Relaxed structures: GaAs0.375Sb0.625/AlAs0.375Sb0.625 on InP(001)

Each layer is strained to the substrate's lattice, and an alloy is one quasirandom cell.

A superlattice of the two layers (Al24As22Ga24Sb26), relaxed in r2SCAN:
96
Lattice="8.3226 0 0 0 8.3226 0 0 0 36.1249" pbc="T T T"
Ga 4.039 0.034 0.67
Ga 4.039 4.127 0.67
Ga 0.132 0.076 0.757
Ga 0.132 4.086 0.757
As 2.115 0.029 2.225
Sb 6.22 0.03 2.169
As 2.115 4.132 2.225
Sb 6.22 4.131 2.169
Ga 2.15 6.242 3.587
Ga 2.109 2.081 3.673
Ga 6.148 6.242 3.7
Ga 6.221 2.081 3.792
As 0.022 2.081 5.111
As 4.141 2.081 5.142
As 4.128 6.242 5.103
Sb 0.012 6.242 5.156
Ga 4.147 4.166 6.516
Ga 4.147 8.318 6.516
Ga 0.009 0.123 6.616
Ga 0.009 4.038 6.616
Sb 2.111 0.038 8.163
Sb 6.208 0.035 8.165
Sb 2.111 4.124 8.163
Sb 6.208 4.126 8.165
Ga 2.079 6.242 9.684
Ga 6.247 6.242 9.721
Ga 2.19 2.081 9.801
Ga 6.127 2.081 9.829
Sb 0.019 2.081 11.305
As 4.135 2.081 11.304
Sb 0.028 6.242 11.301
Sb 4.14 6.242 11.289
Ga 4.091 0.105 12.79
Ga 4.091 4.056 12.79
Ga 0.095 0.001 12.899
Ga 0.095 4.161 12.899
As 2.127 0.031 14.295
As 2.128 4.131 14.295
Sb 6.218 0.03 14.365
Sb 6.218 4.132 14.365
Ga 2.089 2.081 15.747
Ga 2.185 6.242 15.651
Ga 6.106 6.242 15.904
Ga 6.26 2.081 15.995
As 4.087 2.081 17.25
Sb 0.069 6.242 17.234
As 0.096 2.081 17.282
As 4.057 6.242 17.282
Al 4.03 0.028 18.649
Al 4.03 4.134 18.649
Al 0.148 0.091 18.751
Al 0.148 4.07 18.751
As 2.124 0.031 20.232
Sb 6.217 0.032 20.156
As 2.124 4.13 20.232
Sb 6.217 4.13 20.156
Al 2.161 6.242 21.587
Al 2.115 2.081 21.679
Al 6.141 6.242 21.717
Al 6.224 2.081 21.81
As 0.034 2.081 23.114
As 4.12 6.242 23.125
As 4.136 2.081 23.154
Sb 0.023 6.242 23.174
Al 4.146 4.164 24.532
Al 4.146 8.32 24.532
Al 0.01 0.135 24.642
Al 0.01 4.026 24.642
Sb 2.116 0.043 26.21
Sb 6.203 0.041 26.209
Sb 2.116 4.118 26.21
Sb 6.203 4.12 26.209
Al 2.08 6.242 27.752
Al 6.245 6.242 27.786
Al 2.196 2.081 27.879
Al 6.111 2.081 27.907
Sb 0.014 2.081 29.389
As 4.13 2.081 29.401
Sb 0.025 6.242 29.393
Sb 4.14 6.242 29.389
Al 4.074 0.112 30.901
Al 4.074 4.049 30.901
Al 0.104 0.003 31.014
Al 0.104 4.159 31.014
As 2.126 0.035 32.433
As 2.126 4.126 32.433
Sb 6.212 0.035 32.482
Sb 6.212 4.126 32.482
Al 2.198 6.242 33.78
Al 2.082 2.081 33.889
Al 6.09 6.242 34.039
Al 6.258 2.081 34.144
As 0.09 2.081 35.415
As 4.085 2.081 35.371
Sb 0.066 6.242 35.365
As 4.055 6.242 35.417
